Relaxed structures: Pm-3m HoRh(100) on R3m GeTe(11-20)

9 cells of HoRh(100) on 4 of GeTe(11-20), with [021] along [1-102]; the film is strained by +1.1% and +0.1% in the plane and −0.6% along its normal. The learned potential PET-MAD placed the film on the substrate, for up to three pairs of terminations. DFT then relaxed up to 6 Å on each side of the interface, with the rest of the substrate held and the rest of the film rigid, and the same atoms of each slab alone.

The interface (44 Ge, 36 Ho, 36 Rh and 44 Te atoms), relaxed in r2SCAN+rVV10:
160
Lattice="4.6005 6.0019 0 -12.6775 6.0019 0 0 0 48" pbc="T T F"
Te -4.534 2.761 6.843
Te -0.215 2.761 6.843
Te -8.573 8.762 6.843
Te -4.253 8.762 6.843
Ge -8.658 6.07 7.113
Ge -4.338 6.07 7.113
Ge -0.019 6.07 7.113
Ge 4.301 6.07 7.113
Ge -2.24 2.937 8.724
Ge 2.08 2.937 8.724
Ge -6.278 8.939 8.724
Ge -1.959 8.939 8.724
Te -10.875 5.783 8.917
Te -6.555 5.783 8.917
Te -2.236 5.783 8.917
Te 2.084 5.783 8.917
Te -4.497 2.794 11.11
Te -0.178 2.795 11.11
Te -8.536 8.796 11.11
Te -4.216 8.796 11.11
Ge -0.087 0.078 11.189
Ge -8.445 6.08 11.189
Ge -4.125 6.08 11.189
Ge 0.194 6.08 11.189
Ge -2.038 2.988 13.174
Ge 2.281 2.988 13.174
Te -10.825 5.795 13.174
Te -6.506 5.795 13.174
Te -2.186 5.795 13.174
Te 2.133 5.795 13.174
Ge -6.077 8.99 13.174
Ge -1.757 8.99 13.174
Te -4.487 2.794 15.262
Te -0.167 2.794 15.262
Ge -8.377 5.989 15.262
Ge -4.057 5.989 15.262
Ge 0.262 5.989 15.262
Ge 4.582 5.989 15.262
Te -8.525 8.796 15.262
Te -4.206 8.796 15.262
Ge -2.038 2.988 17.35
Ge 2.281 2.988 17.35
Te -10.825 5.795 17.35
Te -6.506 5.795 17.35
Te -2.186 5.795 17.35
Te 2.133 5.795 17.35
Ge -6.077 8.99 17.35
Ge -1.757 8.99 17.35
Te -4.487 2.794 19.439
Te -0.167 2.794 19.439
Ge -8.377 5.989 19.439
Ge -4.057 5.989 19.439
Ge 0.262 5.989 19.439
Ge 4.582 5.989 19.439
Te -8.525 8.796 19.439
Te -4.206 8.796 19.439
Ge -2.038 2.988 21.527
Ge 2.281 2.988 21.527
Te -10.825 5.795 21.527
Te -6.506 5.795 21.527
Te -2.186 5.795 21.527
Te 2.133 5.795 21.527
Ge -6.077 8.99 21.527
Ge -1.757 8.99 21.527
Ge -8.454 5.96 23.615
Ge -4.14 5.959 23.585
Ge 0.168 5.952 23.635
Te -4.205 8.766 23.611
Te -4.494 2.772 23.722
Te -0.219 2.795 23.699
Ge 4.457 5.995 23.652
Te -8.499 8.774 23.66
Te -10.772 5.711 25.561
Te -2.295 5.761 25.616
Te 2.285 5.809 25.578
Ge -1.986 8.929 25.563
Te -6.619 5.731 25.721
Ge -6.218 8.935 25.692
Ge -2.236 3.02 25.794
Ge 2.245 3.09 25.753
Te -8.472 9.175 27.725
Te 0.017 4.033 27.962
Te -0.425 8.373 28.004
Te -4.296 8.552 27.969
Ge -3.268 5.059 28.237
Ge -10.994 6.107 28.195
Ge 2.829 6.401 28.247
Ge -7.577 5.81 28.298
Rh -2.386 2.797 28.401
Rh -5.25 6.298 28.864
Rh 0.26 1.837 29.188
Rh 0.598 6.298 29.206
Rh -9.219 7.301 29.316
Rh -6.673 3.804 29.434
Rh -2.348 6.919 29.396
Rh -8.223 11.115 29.422
Rh -9.552 4.562 29.495
Ho 2.179 3.807 30.616
Ho -1.151 4.526 30.821
Ho -7.107 9.021 30.796
Ho -1.742 1.161 31.049
Ho -4.447 5.123 31.048
Ho -0.429 7.889 31.132
Ho -3.864 8.408 31.077
Ho -7.712 5.796 31.17
Ho -11.089 6.459 31.194
Rh 0.867 5.737 32.603
Rh -8.506 11.032 32.62
Rh 0.231 2.557 32.653
Rh -3.052 3.179 32.732
Rh -2.426 6.445 32.687
Rh -9.096 7.874 32.666
Rh -5.163 10.414 32.725
Rh -6.434 3.781 32.754
Rh -5.78 7.141 32.768
Ho -1.741 1.125 34.36
Ho 2.223 3.793 34.36
Ho -1.105 4.46 34.36
Ho -4.434 5.127 34.36
Ho -7.762 5.793 34.36
Ho -11.09 6.46 34.36
Ho -0.469 7.794 34.36
Ho -3.797 8.461 34.36
Ho -7.126 9.128 34.36
Rh 0.241 2.459 36.038
Rh -3.087 3.126 36.038
Rh -6.416 3.793 36.038
Rh 0.877 5.793 36.038
Rh -2.451 6.46 36.038
Rh -5.78 7.127 36.038
Rh -9.108 7.794 36.038
Rh -5.144 10.462 36.038
Rh -8.472 11.128 36.038
Ho -1.737 1.128 37.74
Ho 2.228 3.795 37.74
Ho -1.101 4.462 37.74
Ho -4.429 5.129 37.74
Ho -7.757 5.796 37.74
Ho -11.086 6.463 37.74
Ho -0.465 7.797 37.74
Ho -3.793 8.463 37.74
Ho -7.121 9.13 37.74
Rh 0.239 2.456 39.522
Rh -3.089 3.123 39.522
Rh -6.417 3.79 39.522
Rh 0.875 5.791 39.522
Rh -2.453 6.458 39.522
Rh -5.781 7.125 39.522
Rh -9.11 7.792 39.522
Rh -5.145 10.459 39.522
Rh -8.474 11.126 39.522
Ho -1.739 1.123 41.092
Ho 2.225 3.791 41.092
Ho -1.103 4.458 41.092
Ho -4.432 5.125 41.092
Ho -7.76 5.792 41.092
Ho -11.088 6.459 41.092
Ho -0.467 7.792 41.092
Ho -3.796 8.459 41.092
Ho -7.124 9.126 41.092

The strained slab of Pm-3m HoRh(100) alone (36 Ho and 36 Rh atoms), relaxed in r2SCAN+rVV10:
72
Lattice="4.6005 6.0019 0 -12.6775 6.0019 0 0 0 25.6" pbc="T T F"
Rh 0.229 2.434 7.223
Rh -3.1 3.1 7.223
Rh -6.428 3.767 7.223
Rh 0.865 5.768 7.223
Rh -2.464 6.435 7.223
Rh -5.792 7.102 7.223
Rh -9.12 7.769 7.223
Rh -5.156 10.436 7.223
Rh -8.484 11.103 7.223
Ho -1.753 1.1 8.453
Ho 2.211 3.768 8.453
Ho -1.117 4.434 8.453
Ho -4.446 5.101 8.453
Ho -7.774 5.768 8.453
Ho -11.102 6.435 8.453
Ho -0.481 7.769 8.453
Ho -3.81 8.436 8.453
Ho -7.138 9.103 8.453
Rh 0.229 2.434 10.207
Rh -3.099 3.101 10.207
Rh -6.428 3.768 10.207
Rh 0.865 5.769 10.207
Rh -2.463 6.436 10.207
Rh -5.792 7.103 10.207
Rh -9.12 7.769 10.207
Rh -5.155 10.437 10.207
Rh -8.484 11.104 10.207
Ho -1.752 1.101 11.791
Ho 2.212 3.768 11.791
Ho -1.116 4.435 11.791
Ho -4.445 5.102 11.791
Ho -7.773 5.769 11.791
Ho -11.102 6.436 11.791
Ho -0.48 7.77 11.791
Ho -3.809 8.437 11.791
Ho -7.137 9.104 11.791
Rh 0.23 2.435 13.469
Rh -3.099 3.102 13.469
Rh -6.427 3.768 13.469
Rh 0.866 5.769 13.469
Rh -2.463 6.436 13.469
Rh -5.791 7.103 13.469
Rh -9.119 7.77 13.469
Rh -5.155 10.437 13.469
Rh -8.483 11.104 13.469
Ho -1.748 1.103 15.171
Ho 2.216 3.771 15.171
Ho -1.112 4.438 15.171
Ho -4.44 5.105 15.171
Ho -7.769 5.772 15.171
Ho -11.097 6.439 15.171
Ho -0.476 7.772 15.171
Ho -3.804 8.439 15.171
Ho -7.133 9.106 15.171
Rh 0.228 2.432 16.953
Rh -3.1 3.099 16.953
Rh -6.429 3.766 16.953
Rh 0.864 5.766 16.953
Rh -2.464 6.433 16.953
Rh -5.793 7.1 16.953
Rh -9.121 7.767 16.953
Rh -5.157 10.435 16.953
Rh -8.485 11.102 16.953
Ho -1.751 1.099 18.523
Ho 2.214 3.767 18.523
Ho -1.115 4.434 18.523
Ho -4.443 5.101 18.523
Ho -7.771 5.767 18.523
Ho -11.1 6.434 18.523
Ho -0.478 7.768 18.523
Ho -3.807 8.435 18.523
Ho -7.135 9.102 18.523

The interface (44 Ge, 36 Ho, 36 Rh and 44 Te atoms), relaxed in r2SCAN+rVV10:
160
Lattice="4.6005 6.0019 0 -12.6775 6.0019 0 0 0 50.4" pbc="T T F"
Te -4.534 2.761 7.699
Te -0.215 2.761 7.699
Te -8.573 8.762 7.699
Te -4.253 8.762 7.699
Ge -8.658 6.07 7.968
Ge -4.338 6.07 7.968
Ge -0.019 6.07 7.968
Ge 4.301 6.07 7.968
Ge -2.24 2.937 9.579
Ge 2.08 2.937 9.579
Ge -6.278 8.939 9.579
Ge -1.959 8.939 9.579
Te -10.875 5.783 9.772
Te -6.555 5.783 9.772
Te -2.236 5.783 9.772
Te 2.084 5.783 9.772
Ge -0.087 0.078 12.044
Te -4.497 2.794 11.965
Te -0.178 2.795 11.965
Ge -8.445 6.08 12.044
Ge -4.125 6.08 12.044
Ge 0.194 6.08 12.044
Te -8.536 8.796 11.965
Te -4.216 8.796 11.965
Ge -2.038 2.988 14.029
Ge 2.281 2.988 14.029
Te -10.825 5.795 14.029
Te -6.506 5.795 14.029
Te -2.186 5.795 14.029
Te 2.133 5.795 14.029
Ge -6.077 8.99 14.029
Ge -1.757 8.99 14.029
Te -4.487 2.794 16.117
Te -0.167 2.794 16.117
Ge -8.377 5.989 16.117
Ge -4.057 5.989 16.117
Ge 0.262 5.989 16.117
Ge 4.582 5.989 16.117
Te -8.525 8.796 16.117
Te -4.206 8.796 16.117
Ge -2.038 2.988 18.206
Ge 2.281 2.988 18.206
Te -10.825 5.795 18.206
Te -6.506 5.795 18.206
Te -2.186 5.795 18.206
Te 2.133 5.795 18.206
Ge -6.077 8.99 18.206
Ge -1.757 8.99 18.206
Te -4.487 2.794 20.294
Te -0.167 2.794 20.294
Ge -8.377 5.989 20.294
Ge -4.057 5.989 20.294
Ge 0.262 5.989 20.294
Ge 4.582 5.989 20.294
Te -8.525 8.796 20.294
Te -4.206 8.796 20.294
Ge -2.038 2.988 22.382
Ge 2.281 2.988 22.382
Te -10.825 5.795 22.382
Te -6.506 5.795 22.382
Te -2.186 5.795 22.382
Te 2.133 5.795 22.382
Ge -6.077 8.99 22.382
Ge -1.757 8.99 22.382
Ge -8.504 5.931 24.378
Te -4.475 2.781 24.503
Ge -3.974 5.982 24.516
Te -8.563 8.771 24.514
Te -4.156 8.818 24.49
Te -0.201 2.763 24.598
Ge 0.116 5.942 24.669
Ge 4.29 5.909 24.677
Te -6.396 5.783 26.335
Ge -6.14 9.005 26.439
Ge -6.375 3.029 26.518
Ge 2.143 2.966 26.456
Ge -2.19 3.111 26.52
Te -2.152 5.858 26.539
Te -11.079 5.699 26.716
Te 2.162 5.731 26.659
Te -8.558 8.305 28.608
Te -4.175 9.333 28.575
Ge -6.954 6.246 28.856
Te -4.872 3.359 29.048
Te -0.89 3.235 29.075
Ge -4.284 6.792 29.36
Ge -7.136 11.375 29.415
Ge 2.77 5.621 29.601
Ho -9.356 6.254 30.983
Ho -3.329 1.727 31.115
Ho -2.638 4.923 31.059
Ho -2.239 8.275 31.117
Ho -5.688 8.957 31.164
Ho -0.01 1.22 31.266
Ho 0.705 4.449 31.255
Ho -8.817 9.615 31.299
Ho -6.056 5.454 31.372
Rh -0.773 6.365 32.74
Rh -8.142 4.244 32.812
Rh -4.136 6.986 32.783
Rh -1.426 3.05 32.928
Rh -4.675 3.615 32.896
Rh 2.62 5.72 32.89
Rh -7.45 7.569 32.867
Rh -10.714 8.338 32.89
Rh -6.785 11.03 32.86
Ho -3.388 1.661 34.531
Ho -2.746 5.014 34.508
Ho -9.405 6.307 34.491
Ho -2.124 8.327 34.51
Ho -5.463 8.985 34.524
Ho -0.044 1.008 34.57
Ho 0.581 4.348 34.565
Ho -6.077 5.645 34.599
Ho -8.759 9.664 34.574
Rh -1.404 2.995 36.208
Rh -4.732 3.662 36.208
Rh -8.061 4.329 36.208
Rh 2.56 5.662 36.208
Rh -0.768 6.329 36.208
Rh -4.096 6.996 36.208
Rh -7.425 7.663 36.208
Rh -10.753 8.33 36.208
Rh -6.789 10.998 36.208
Ho -0.058 0.994 37.885
Ho -3.386 1.661 37.885
Ho 0.578 4.329 37.885
Ho -2.75 4.995 37.885
Ho -6.079 5.662 37.885
Ho -9.407 6.329 37.885
Ho -2.114 8.33 37.885
Ho -5.442 8.997 37.885
Ho -8.771 9.664 37.885
Rh -1.406 2.993 39.517
Rh -4.734 3.66 39.517
Rh -8.063 4.327 39.517
Rh 2.558 5.661 39.517
Rh -0.77 6.328 39.517
Rh -4.098 6.994 39.517
Rh -7.427 7.661 39.517
Rh -10.755 8.328 39.517
Rh -6.791 10.996 39.517
Ho -0.061 0.988 41.29
Ho -3.389 1.655 41.29
Ho 0.575 4.322 41.29
Ho -2.753 4.989 41.29
Ho -6.081 5.656 41.29
Ho -9.41 6.323 41.29
Ho -2.117 8.324 41.29
Ho -5.445 8.991 41.29
Ho -8.774 9.658 41.29
Rh -1.407 2.988 42.595
Rh -4.736 3.655 42.595
Rh -8.064 4.322 42.595
Rh 2.557 5.655 42.595
Rh -0.771 6.322 42.595
Rh -4.1 6.989 42.595
Rh -7.428 7.656 42.595
Rh -10.757 8.323 42.595
Rh -6.792 10.991 42.595

The strained slab of Pm-3m HoRh(100) alone (36 Ho and 36 Rh atoms), relaxed in r2SCAN+rVV10:
72
Lattice="4.6005 6.0019 0 -12.6775 6.0019 0 0 0 25.6" pbc="T T F"
Ho -0.059 1.002 7.222
Ho -3.388 1.669 7.222
Ho 0.577 4.337 7.222
Ho -2.752 5.003 7.222
Ho -6.08 5.67 7.222
Ho -9.408 6.337 7.222
Ho -2.115 8.338 7.222
Ho -5.444 9.005 7.222
Ho -8.772 9.672 7.222
Rh -1.406 3.003 8.701
Rh -4.734 3.67 8.701
Rh -8.063 4.337 8.701
Rh 2.559 5.67 8.701
Rh -0.77 6.337 8.701
Rh -4.098 7.004 8.701
Rh -7.427 7.671 8.701
Rh -10.755 8.338 8.701
Rh -6.791 11.005 8.701
Ho -0.06 1.003 10.489
Ho -3.388 1.67 10.489
Ho 0.576 4.337 10.489
Ho -2.752 5.004 10.489
Ho -6.08 5.671 10.489
Ho -9.409 6.338 10.489
Ho -2.116 8.339 10.489
Ho -5.444 9.005 10.489
Ho -8.773 9.672 10.489
Rh -1.406 3.003 12.129
Rh -4.735 3.67 12.129
Rh -8.063 4.337 12.129
Rh 2.558 5.671 12.129
Rh -0.77 6.338 12.129
Rh -4.099 7.005 12.129
Rh -7.427 7.671 12.129
Rh -10.755 8.338 12.129
Rh -6.791 11.006 12.129
Ho -0.06 1.003 13.806
Ho -3.389 1.669 13.806
Ho 0.576 4.337 13.806
Ho -2.753 5.004 13.806
Ho -6.081 5.671 13.806
Ho -9.409 6.338 13.806
Ho -2.116 8.338 13.806
Ho -5.445 9.005 13.806
Ho -8.773 9.672 13.806
Rh -1.408 3.002 15.438
Rh -4.737 3.668 15.438
Rh -8.065 4.335 15.438
Rh 2.556 5.669 15.438
Rh -0.772 6.336 15.438
Rh -4.101 7.003 15.438
Rh -7.429 7.67 15.438
Rh -10.758 8.337 15.438
Rh -6.793 11.004 15.438
Ho -0.063 0.996 17.211
Ho -3.391 1.663 17.211
Ho 0.573 4.331 17.211
Ho -2.756 4.998 17.211
Ho -6.084 5.665 17.211
Ho -9.412 6.332 17.211
Ho -2.119 8.332 17.211
Ho -5.448 8.999 17.211
Ho -8.776 9.666 17.211
Rh -1.41 2.996 18.516
Rh -4.738 3.663 18.516
Rh -8.067 4.33 18.516
Rh 2.555 5.664 18.516
Rh -0.774 6.331 18.516
Rh -4.102 6.998 18.516
Rh -7.431 7.665 18.516
Rh -10.759 8.331 18.516
Rh -6.795 10.999 18.516
